Relaxed structures from a DFT study of the aqueous equilibrium [Co(H2O)6]³⁺ + SO4²⁻ ⇌ [Co(SO4)(H2O)5]⁺ + H2O; ligand, in any protonation state: sulfate

They can include metastable forms and fragments. Learned potentials proposed many of the starting structures.

A dissolved species (1 Co, 10 H, 9 O and 1 S atoms, charge +1, singlet), relaxed in B3LYP-D4 in a continuum of water:
21
pbc="F F F"
Co 0.33 0.173 0.289
O -0.259 -0.929 -1.122
S -1.756 -1.105 -1.517
O -1.771 -2.036 -2.627
O -2.451 -1.613 -0.314
O -2.256 0.24 -1.877
O 1.485 -1.279 0.81
O 1.622 0.909 -0.936
O 1.12 1.232 1.712
O -0.987 -0.487 1.515
O -0.866 1.601 -0.157
H 1.531 -1.954 0.107
H 2.549 0.786 -0.659
H -0.377 2.357 -0.531
H 0.503 1.373 2.453
H -0.587 -1.128 2.131
H -1.49 1.278 -0.881
H 2.403 -1.01 0.998
H 1.393 2.124 1.426
H -1.674 -0.999 0.981
H 1.539 0.468 -1.802

A dissolved species (1 Co, 8 H, 8 O and 1 S atoms, charge +1, singlet), relaxed in B3LYP-D4 in a continuum of water:
18
pbc="F F F"
Co 0.079 0.029 0.118
O -1.616 -0.543 -0.511
S -1.542 0.245 -1.845
O -0.13 0.839 -1.586
O -2.542 1.282 -1.899
O -1.526 -0.652 -2.976
O -0.734 1.569 0.939
O 0.947 -1.507 -0.644
O 1.84 0.761 0.488
O 0.003 -0.859 1.84
H 0.379 -2.299 -0.677
H -0.701 -1.533 1.881
H -0.394 2.413 0.589
H 2.542 0.085 0.524
H 1.261 -1.359 -1.556
H 1.896 1.249 1.33
H -0.591 1.596 1.903
H 0.828 -1.316 2.082

A dissolved species (1 Co, 10 H, 9 O and 1 S atoms, charge +1, singlet), relaxed in B3LYP-D4 in a continuum of water:
21
pbc="F F F"
Co -0.142 0.097 -0.437
O 1.227 0.669 2.59
S 0.74 -0.708 2.359
O -0.393 -0.605 1.294
O 1.806 -1.54 1.758
O 0.136 -1.308 3.531
O 1.481 -0.877 -0.733
O 0.911 1.573 0.177
O -1.732 1.149 -0.161
O -1.13 -1.422 -1.092
O -0.062 0.758 -2.262
H -1.797 -1.2 -1.767
H 0.843 0.742 -2.624
H 1.778 -1.256 0.155
H -2.465 0.922 -0.764
H 0.414 2.409 0.111
H -2.071 1.001 0.742
H -1.604 -1.872 -0.368
H 1.312 -1.644 -1.311
H -0.365 1.68 -2.354
H 1.113 1.434 1.155

A dissolved species (1 Co, 10 H, 9 O and 1 S atoms, charge +1, singlet), relaxed in B3LYP-D4 in a continuum of water:
21
pbc="F F F"
Co -0.382 -0.206 -0.138
O 2.814 0.823 -0.255
S 1.871 1.771 0.381
O 0.469 1.478 -0.224
O 1.769 1.5 1.833
O 2.161 3.158 0.078
O 1.182 -1.133 -0.729
O -1.97 0.715 0.47
O 0.1 -0.478 1.689
O -1.364 -1.881 -0.168
O -0.898 0.067 -1.974
H 1.968 -0.504 -0.636
H 1.115 -1.351 -1.677
H -2.799 0.338 0.12
H -2.051 0.681 1.442
H 0.774 0.226 1.959
H 0.516 -1.345 1.843
H -1.88 -2.038 0.644
H -0.784 -2.659 -0.268
H -0.787 1.002 -2.228
H -1.826 -0.163 -2.162

A dissolved species (1 Co, 10 H, 9 O and 1 S atoms, charge +1, singlet), relaxed in B3LYP-D4 in a continuum of water:
21
pbc="F F F"
Co 0.127 0.378 0.327
O 0.173 -0.064 -1.505
S -0.474 -1.347 -2.103
O -1.912 -1.291 -1.762
O 0.174 -2.498 -1.435
O -0.219 -1.299 -3.528
O 0.109 0.908 2.195
O -0.219 2.219 -0.144
O 2.011 0.757 0.188
O -1.763 0.124 0.414
O 0.524 -1.405 0.884
H -1.106 2.328 -0.534
H 2.534 0.372 0.916
H 0.448 -2.017 0.083
H -2.041 -0.465 -0.355
H 0.845 0.539 2.718
H 0.408 2.565 -0.806
H 0.166 1.876 2.294
H 2.367 0.37 -0.634
H -2.053 -0.308 1.237
H -0.1 -1.742 1.552

A dissolved species (1 Co, 8 H, 8 O and 1 S atoms, charge +1, singlet), relaxed in B3LYP-D4 in a continuum of water:
18
pbc="F F F"
Co 0.047 -0.037 0.053
O -1.68 0.145 -0.71
S -1.254 -0.335 -2.125
O 0.235 -0.56 -1.764
O -1.905 -1.577 -2.467
O -1.404 0.722 -3.097
O -0.361 -1.859 0.525
O 1.885 -0.369 0.571
O -0.453 0.533 1.842
O 0.45 1.78 -0.44
H 0.286 -2.235 1.149
H -1.236 -1.956 0.944
H 2.507 -0.285 -0.174
H 2.221 0.217 1.274
H -0.061 1.381 2.12
H -0.228 -0.107 2.542
H 1.234 2.147 0.007
H -0.283 2.395 -0.249

A dissolved species (1 Co, 10 H, 9 O and 1 S atoms, charge +1, singlet), relaxed in B3LYP-D4 in a continuum of water:
21
pbc="F F F"
Co 0.095 0.435 0.016
O 0.042 -1.105 1.108
S -0.783 -2.379 0.772
O -0.307 -2.853 -0.548
O -0.529 -3.321 1.844
O -2.199 -1.958 0.688
O 0.21 2.065 -1.037
O 0.424 -0.587 -1.562
O 1.963 0.546 0.466
O -0.302 1.477 1.598
O -1.787 0.402 -0.32
H 0.212 -1.554 -1.354
H -1.993 0.458 -1.27
H 2.534 0.888 -0.247
H 0.679 1.959 -1.885
H -0.93 2.205 1.432
H -2.163 -0.472 0.012
H 2.317 -0.33 0.71
H 0.495 1.887 1.982
H 1.36 -0.559 -1.835
H 0.659 2.796 -0.572

A dissolved species (1 Co, 10 H, 9 O and 1 S atoms, charge +1, singlet), relaxed in B3LYP-D4 in a continuum of water:
21
pbc="F F F"
Co 0.384 -0.17 -0.027
O -1.045 0.353 1.092
S -2.429 0.832 0.572
O -2.992 -0.285 -0.22
O -3.213 1.153 1.747
O -2.174 2.003 -0.297
O 0.567 -1.748 1.078
O 1.897 -0.703 -1.121
O 1.537 0.844 1.134
O 0.184 1.364 -1.149
O -0.752 -1.199 -1.167
H 1.456 -1.877 1.457
H -1.715 -0.979 -0.961
H 2.354 0.384 1.402
H -0.708 1.792 -0.939
H 2.471 0.041 -1.381
H 2.483 -1.36 -0.701
H -0.604 -1 -2.109
H 0.365 -2.561 0.579
H 1.07 1.085 1.956
H 0.865 2.032 -0.947

A dissolved species (1 Co, 10 H, 9 O and 1 S atoms, charge +1, quintet), relaxed in B3LYP-D4 in a continuum of water:
21
pbc="F F F"
Co 0.013 -0.281 -0.353
O -0.988 0.641 1.293
S -0.484 1.315 2.496
O -0.65 2.799 2.386
O -1.417 1.096 3.644
O 0.881 0.936 2.812
O 1.747 -0.724 0.761
O 0.896 1.609 -0.712
O 0.951 -1.225 -2.003
O -0.855 -2.133 0.15
O -1.721 0.196 -1.461
H 0.396 -1.353 -2.79
H -1.821 -2.186 0.069
H 0.285 2.315 -0.978
H -1.929 1.142 -1.537
H 1.696 -0.255 1.62
H 1.763 -0.801 -2.324
H -1.758 -0.153 -2.366
H -0.508 -2.908 -0.323
H 1.622 1.633 -1.357
H 1.881 -1.662 0.972

A dissolved species (1 Co, 8 H, 8 O and 1 S atoms, charge +1, quintet), relaxed in B3LYP-D4 in a continuum of water:
18
pbc="F F F"
Co -0.012 -0.009 -0.174
O 0.38 -0.343 1.959
S -0.252 0.914 2.418
O -0.757 1.575 1.201
O 0.69 1.762 3.185
O -1.315 0.68 3.421
O -0.453 0.918 -1.967
O 1.897 0.844 -0.239
O -1.963 -0.78 -0.11
O 0.686 -1.82 -0.893
H 1.65 -1.921 -0.964
H -1.384 0.935 -2.246
H 2.562 0.488 0.373
H -2.279 -1.165 -0.944
H 0.06 0.66 -2.751
H 2.325 0.864 -1.111
H -2.149 -1.45 0.569
H 0.315 -2.152 -1.727

A dissolved species (1 Co, 10 H, 9 O and 1 S atoms, charge +1, quintet), relaxed in B3LYP-D4 in a continuum of water:
21
pbc="F F F"
Co -0.172 -0.302 -0.363
O -1.003 0.5 1.429
S -0.424 1.301 2.515
O -0.812 2.74 2.383
O -1.131 1.016 3.801
O 1.013 1.124 2.619
O 1.513 -0.905 0.769
O 0.694 1.598 -0.746
O 0.578 -1.13 -2.167
O -1.09 -2.146 0.047
O -1.881 0.317 -1.421
H 1.225 -1.847 -2.06
H -1.162 -2.765 -0.698
H 0.748 1.86 -1.68
H -2.042 1.275 -1.45
H 2.341 -0.99 0.269
H 0.99 -0.499 -2.78
H -1.952 0.01 -2.339
H -0.698 -2.654 0.776
H 1.581 1.746 -0.382
H 1.684 -0.249 1.477

A dissolved species (1 Co, 10 H, 9 O and 1 S atoms, charge +1, quintet), relaxed in B3LYP-D4 in a continuum of water:
21
pbc="F F F"
Co 0.377 -0.288 -0.018
O -1.731 -0.313 -0.333
S -2.751 0.708 -0.053
O -4.103 0.077 0.046
O -2.422 1.506 1.113
O -3.021 1.552 -1.262
O 0.442 1.657 -0.853
O 0.119 0.63 1.888
O 2.468 -0.306 0.178
O 0.205 -2.216 0.831
O 0.559 -1.277 -1.895
H 0.787 1.304 2.094
H 0.555 -2.944 0.292
H -0.166 -1.087 -2.512
H 0.993 1.767 -1.645
H 2.883 -1.164 0.367
H 1.373 -1.074 -2.385
H 0.597 -2.329 1.713
H -0.74 1.102 1.887
H 0.709 2.368 -0.247
H 2.869 0.327 0.795

A dissolved species (1 Co, 10 H, 9 O and 1 S atoms, charge +1, quintet), relaxed in B3LYP-D4 in a continuum of water:
21
pbc="F F F"
Co -0.698 -0.223 -0.247
O 0.862 -1.513 -0.019
S 2.318 -1.224 0.171
O 2.503 -0.328 1.304
O 3.109 -2.422 0.172
O 2.766 -0.442 -1.136
O -2.262 1.149 -0.087
O -1.183 -0.765 -1.878
O -1.805 -1.575 0.873
O 0.625 1.253 -1.136
O -0.039 0.65 1.54
H -1.983 2.072 0.041
H -1.678 -0.172 -2.472
H 0.921 0.475 1.686
H 0.729 2.074 -0.622
H -2.352 -1.187 1.578
H -1.257 -2.252 1.307
H 2.152 0.326 -1.284
H -2.906 0.967 0.619
H 0.339 1.527 -2.025
H -0.16 1.612 1.615

A dissolved species (1 Co, 10 H, 9 O and 1 S atoms, charge +1, quintet), relaxed in B3LYP-D4 in a continuum of water:
21
pbc="F F F"
Co -0.689 -0.191 -0.189
O 0.866 -1.509 0.007
S 2.328 -1.228 0.141
O 2.556 -0.29 1.232
O 3.11 -2.433 0.166
O 2.744 -0.503 -1.209
O -2.239 1.233 0.043
O -1.275 -0.677 -1.798
O -1.758 -1.526 0.951
O 0.647 1.242 -1.167
O 0.048 0.723 1.522
H -2.43 1.495 0.961
H -1.413 -0.054 -2.534
H 1.009 0.524 1.636
H 0.799 2.062 -0.664
H -2.417 -1.134 1.549
H -1.223 -2.132 1.493
H 2.139 0.271 -1.361
H -3.086 0.915 -0.315
H 0.33 1.523 -2.043
H -0.045 1.689 1.58

A dissolved species (1 Co, 10 H, 9 O and 1 S atoms, charge +1, quintet), relaxed in B3LYP-D4 in a continuum of water:
21
pbc="F F F"
Co -0.698 -0.23 -0.242
O 0.855 -1.525 -0.004
S 2.313 -1.239 0.171
O 2.51 -0.329 1.291
O 3.1 -2.44 0.18
O 2.754 -0.476 -1.15
O -2.255 1.151 -0.08
O -1.181 -0.765 -1.875
O -1.808 -1.579 0.875
O 0.631 1.243 -1.132
O -0.035 0.645 1.544
H -1.965 2.08 -0.065
H -1.664 -0.168 -2.475
H 0.927 0.475 1.683
H 0.748 2.059 -0.615
H -2.461 -1.192 1.483
H -1.266 -2.181 1.413
H 2.147 0.297 -1.298
H -2.83 1.042 0.697
H 0.341 1.525 -2.018
H -0.162 1.606 1.619

A dissolved species with 12 outer waters (1 Co, 34 H, 21 O and 1 S atoms, charge +1, singlet), relaxed in B3LYP-D4 in a continuum of water:
57
pbc="F F F"
Co -0.314 0.16 0.826
O -1.109 -1.139 -0.326
S -2.526 -1.705 -0.218
O -2.678 -2.646 -1.326
O -2.639 -2.366 1.101
O -3.471 -0.569 -0.314
O 1.272 -0.903 0.795
O 0.159 1.12 -0.742
O 0.62 1.481 1.875
O -0.88 -0.775 2.43
O -1.933 1.2 0.984
H 1.307 -1.621 0.098
H 1.101 1.441 -0.819
H -1.899 2.044 0.446
H 0.234 1.531 2.799
H -0.173 -1.403 2.791
H -2.677 0.685 0.577
H 2.115 -0.387 0.801
H 0.515 2.401 1.471
H -1.626 -1.377 2.179
H -0.04 0.624 -1.593
O -0.253 0.094 -3.129
H -0.288 -0.891 -3.137
H 0.641 0.342 -3.468
O -0.426 -2.657 -2.917
H -1.286 -2.751 -2.446
H -0.466 -3.254 -3.679
O 0.323 3.866 0.8
H 1.091 4.07 0.244
H -0.425 3.748 0.172
O -1.991 3.296 -0.659
H -2.749 3.888 -0.536
H -2.24 2.681 -1.401
O -0.579 1.406 4.24
H -0.008 1.24 5.006
H -0.949 0.535 4.003
O 2.65 1.977 -1.151
H 3.104 1.634 -0.345
H 2.741 2.942 -1.119
O -2.703 1.354 -2.432
H -1.879 0.95 -2.779
H -3.043 0.698 -1.792
O 1.278 -2.994 -0.815
H 0.738 -2.922 -1.642
H 2.121 -3.396 -1.071
O 3.311 0.815 1.202
H 4.114 0.632 1.714
H 2.682 1.249 1.81
O 0.707 -2.628 3.379
H 1.653 -2.457 3.254
H 0.461 -3.263 2.656
O -0.252 -4.106 1.297
H 0.272 -3.783 0.531
H -1.104 -3.632 1.234
O 2.337 0.806 -3.679
H 2.511 1.475 -4.357
H 2.548 1.244 -2.824

A dissolved species with 12 outer waters (1 Co, 32 H, 20 O and 1 S atoms, charge +1, singlet), relaxed in B3LYP-D4 in a continuum of water:
54
pbc="F F F"
Co -0.577 0.874 -0.151
O -2.452 0.872 -0.584
S -2.233 1.049 -2.094
O -0.705 1.223 -2.049
O -2.88 2.238 -2.6
O -2.607 -0.171 -2.793
O -0.706 2.757 0.274
O -0.447 -0.98 -0.554
O 1.342 1.034 -0.01
O -0.871 0.49 1.704
H -0.177 -1.57 0.2
H -1.522 -0.273 1.776
H -0.335 3.338 -0.469
H 1.848 0.197 0.235
H 0.124 -1.21 -1.347
H 1.547 1.681 0.724
H -0.138 2.936 1.053
H -0.05 0.23 2.211
O 2.246 2.346 -2.281
H 2.025 1.849 -1.46
H 3.155 2.659 -2.157
O -0.057 -2.709 1.463
H 0.505 -2.326 2.155
H -0.981 -2.486 1.732
O 1.45 2.625 2.111
H 2.185 3.223 2.317
H 1.528 1.862 2.724
O -4.488 -1.744 3.659
H -4.573 -0.925 4.173
H -4.328 -2.432 4.325
O 1.395 -0.007 3.022
H 1.4 -0.52 3.844
H 1.983 -0.481 2.388
O 0.999 -1.794 -2.589
H 1.44 -1.073 -3.118
H 0.428 -2.266 -3.213
O 2.064 -3.252 -0.443
H 1.745 -2.829 -1.271
H 1.257 -3.374 0.091
O -2.514 -1.585 1.753
H -2.936 -1.73 0.871
H -3.227 -1.649 2.432
O 2.111 0.196 -4.01
H 2.209 0.995 -3.438
H 3.005 0.001 -4.331
O 2.774 -0.993 0.846
H 3.724 -0.827 0.75
H 2.592 -1.857 0.383
O 0.287 4.201 -1.67
H 1.043 3.643 -1.974
H 0.684 5.031 -1.364
O -3.616 -2.048 -0.752
H -3.448 -2.956 -1.047
H -3.228 -1.483 -1.449
